Computed properties of Co6N (P-31m)

Co6N was modelled from Mn6N (P-31m; itself a constructed crystal) by replacing Mn by Cr, then replacing Cr by Co.

How was it computed?
The geometry is from PBEsol (VASP, 520 eV cutoff) under symmetry constraints. Single-point runs followed with r2SCAN (Quantum ESPRESSO). Values from the machine-learned potential MACE-MPA-0 follow a separate relaxation.

Computing times, on virtual CPUs of a shared Intel Xeon server
Method | k-points | One run
PBEsol (VASP) | 9×9×8 | not given
r2SCAN (Quantum ESPRESSO) | 9×9×8 | 10 min on 16 CPUs
TM (VASP) | 9×9×8 | not given
RPA@PBEsol (VASP) | n/a | not given
MACE-MPA-0 | n/a | under 1 s on 1 CPU
PBEsol+DMFT (w2dynamics) | 12×14×14 | not given
One run is the wall time to compute the 7-atom cell from scratch, at fixed geometry with those k-points, plus any analysis of its bands, orbitals and charges, which differs between methods. The RPA's time for a cell covers about twenty starts of its program, on the primitive cell and several k-meshes, which count as one run. DMFT's k-points and times are for primitive cells, which can have fewer atoms, and one run covers its bands and all the iterations of its loop.

The density of states is a broadened average over interpolated bands, and can be 20% or more from the value at the Fermi level itself. Bulk Co6N was computed with parallel spins. At its relaxed geometry under PBEsol, the lower of two antiparallel starts ends about 135 meV per magnetic atom higher, and no other order was tried.

Where are the atoms?
The crystal is trigonal (P-31m). Its primitive cell in POSCAR format:
Co6N
1.0
4.3671 0 0
-2.1835 3.782 0
0 0 4.1453
N Co
1 6
Direct
0 0 0
0.3418 0 0.2596
0.6582 0 0.7404
0 0.3418 0.2596
0 0.6582 0.7404
0.6582 0.6582 0.2596
0.3418 0.3418 0.7404

What does the calculation predict?
Property | PBEsol | MACE-MPA-0 | r2SCAN
Formation energy (eV/atom) | 0.024 | 0.088 | n/a
Spin moment per atom (μB) | 1.14 | n/a | 1.59
Volume per atom (Å³) | 9.78 | 10.09 | n/a
Bulk modulus (GPa) | n/a | 181 | n/a
Density of states at E_F (states/eV per atom) | 1.22 | n/a | 0.81

It has no band gap in PBEsol, and the states at the Fermi level are mainly Co d. The hybrid HSE06 in the program VASP has no result, as it failed a test of convergence. Dynamical mean-field theory (PBEsol+DMFT in w2dynamics; U = 8.1 eV and J = 0.88 eV on Co d; a static U of 6 eV on N p) describes the paramagnet at 600 K. Such results depend on U and J, and some true Mott insulators stay metals. The paramagnet is a Fermi liquid. It has a mass enhancement of 2.2 and no large unscreened d moment.

What is known of its stability?
At 0 K, MACE-MPA-0 finds no imaginary vibration in a supercell of 56 atoms. In PBEsol it is unstable against its elements. The RPA's numerical error is about 5 meV per atom in a crystal with a clear gap and 15 in one without (40 in a magnetic metal), or at times three times that, so it doesn't resolve smaller differences. Its formation energies count from magnetic elements whose own energies can be 0.1 to 0.2 eV per atom off. In RPA@PBEsol (VASP), at the PBEsol geometry and so with some strain energy, this crystal's formation energy from the elements is 0.145 eV/atom.